Relaxed structures: Fm-3m ErAs(100) on Im-3m W(100)

5 cells of ErAs(100) on 8 of W(100), with [031] along [01-1]; the film is strained by −1.5% and −1.5% in the plane and +0.6% along its normal. The learned potential PET-MAD placed the film on the substrate, for up to three pairs of terminations. DFT then relaxed up to 6 Å on each side of the interface, with the rest of the substrate held and the rest of the film rigid, and the same atoms of each slab alone.

The interface (25 As, 25 Er and 64 W atoms), relaxed in r2SCAN+rVV10:
114
Lattice="6.3177 6.3177 0 -6.3177 6.3177 0 0 0 38.4" pbc="T T F"
W -1.573 1.579 6.677
W -4.732 4.738 6.677
W -1.573 4.738 6.677
W 1.586 4.738 6.677
W -4.732 7.897 6.677
W -1.573 7.897 6.677
W 1.586 7.897 6.677
W -1.573 11.055 6.677
W -3.156 3.159 8.072
W 0.002 3.159 8.072
W -6.315 6.318 8.072
W -3.156 6.318 8.072
W 0.002 6.318 8.072
W 3.161 6.318 8.072
W -3.156 9.477 8.072
W 0.002 9.477 8.072
W -1.579 1.579 9.723
W 1.58 1.579 9.723
W -4.738 4.738 9.723
W -1.579 4.738 9.723
W 1.58 4.738 9.723
W 4.739 4.738 9.723
W -1.579 7.897 9.723
W 1.58 7.897 9.723
W 0 0 11.266
W -3.159 3.159 11.266
W 0 3.159 11.266
W 3.159 3.159 11.266
W -3.159 6.318 11.266
W 0 6.318 11.266
W 3.159 6.318 11.266
W 0 9.476 11.266
W -1.581 1.59 12.873
W 1.579 1.58 12.874
W -1.579 4.739 12.868
W 1.589 4.74 12.874
W 4.738 4.739 12.869
W -1.579 7.888 12.873
W 1.579 7.898 12.874
W 1.569 11.056 12.873
W -0.006 0.017 14.412
W 0.016 3.165 14.412
W -3.175 6.315 14.412
W 0.025 6.299 14.434
W 3.178 6.345 14.434
W -3.155 9.462 14.412
W -0.021 9.452 14.434
W 3.133 9.498 14.434
W -1.573 1.649 16.044
W -1.58 4.74 16.015
W 1.646 4.734 16.046
W 4.736 4.739 16.016
W -1.587 7.831 16.046
W 1.51 11.065 16.043
W 1.578 1.581 16.107
W 1.579 7.9 16.059
W -0.025 3.296 17.506
W -3.137 6.186 17.504
W 6.18 6.295 17.506
W -3.027 9.498 17.505
W 0.238 6.14 17.618
W 3.341 6.562 17.618
W -0.178 9.244 17.616
W 2.919 9.662 17.616
As 1.578 7.904 19.223
Er 1.577 1.585 19.714
As 0.174 4.249 19.873
As -3.339 5.244 19.874
As 5.233 6.503 19.875
As -2.08 9.308 19.873
Er -2.097 2.682 20.087
Er 2.67 5.261 20.086
Er -1.068 6.813 20.084
Er 0.483 10.549 20.087
As 1.576 1.59 22.724
Er 0.304 4.107 22.828
Er -3.47 5.391 22.829
Er 5.377 6.636 22.828
Er -2.224 9.179 22.829
As -2.227 2.838 22.856
As 2.824 5.392 22.855
As -0.94 6.66 22.854
Er 1.576 7.908 22.925
As 0.328 10.423 22.855
Er 1.576 1.59 25.699
Er -2.215 2.853 25.699
As 0.312 4.117 25.699
As -3.478 5.38 25.699
Er 2.84 5.38 25.699
Er -0.951 6.644 25.699
As 5.367 6.644 25.699
As 1.576 7.907 25.699
As -2.215 9.171 25.699
Er 0.312 10.434 25.699
As 1.573 1.593 28.597
As -2.217 2.857 28.597
Er 0.312 4.12 28.628
Er -3.478 5.384 28.628
As 2.837 5.384 28.597
As -0.954 6.647 28.597
Er 5.367 6.647 28.628
Er 1.576 7.911 28.628
Er -2.215 9.174 28.628
As 0.31 10.438 28.597
Er 1.573 1.595 31.442
Er -2.217 2.858 31.442
Er 2.837 5.385 31.442
Er -0.954 6.649 31.442
Er 0.31 10.439 31.442
As 0.311 4.121 31.601
As -3.48 5.385 31.601
As 5.365 6.648 31.601
As 1.575 7.912 31.601
As -2.216 9.175 31.601

The strained slab of Fm-3m ErAs(100) alone (25 As and 25 Er atoms), relaxed in r2SCAN+rVV10:
50
Lattice="6.3177 6.3177 0 -6.3177 6.3177 0 0 0 25.6" pbc="T T F"
As 0.308 4.126 6.983
As -3.483 5.389 6.983
As 5.362 6.653 6.983
As 1.571 7.916 6.983
As -2.219 9.18 6.983
Er 1.571 1.599 7.152
Er -2.219 2.862 7.152
Er 2.835 5.389 7.152
Er -0.956 6.653 7.152
Er 0.308 10.444 7.152
As 1.571 1.599 9.943
As -2.219 2.862 9.943
Er 0.308 4.126 9.912
Er -3.483 5.389 9.912
As 2.835 5.389 9.943
As -0.956 6.653 9.943
Er 5.362 6.653 9.912
Er 1.571 7.916 9.912
Er -2.219 9.18 9.912
As 0.308 10.444 9.943
Er 1.572 1.598 12.801
Er -2.219 2.862 12.801
As 0.308 4.125 12.801
As -3.482 5.389 12.801
Er 2.835 5.389 12.801
Er -0.955 6.652 12.801
As 5.362 6.652 12.801
As 1.572 7.916 12.801
As -2.219 9.179 12.801
Er 0.308 10.443 12.801
As 1.569 1.602 15.699
As -2.222 2.865 15.699
Er 0.308 4.129 15.729
Er -3.483 5.392 15.729
As 2.832 5.393 15.699
As -0.958 6.656 15.699
Er 5.362 6.656 15.729
Er 1.572 7.919 15.729
Er -2.219 9.183 15.729
As 0.305 10.447 15.699
Er 1.569 1.603 18.543
Er -2.222 2.867 18.543
Er 2.832 5.394 18.543
Er -0.958 6.657 18.543
Er 0.305 10.448 18.543
As 0.307 4.13 18.702
As -3.484 5.393 18.702
As 5.361 6.657 18.702
As 1.57 7.921 18.702
As -2.22 9.184 18.702
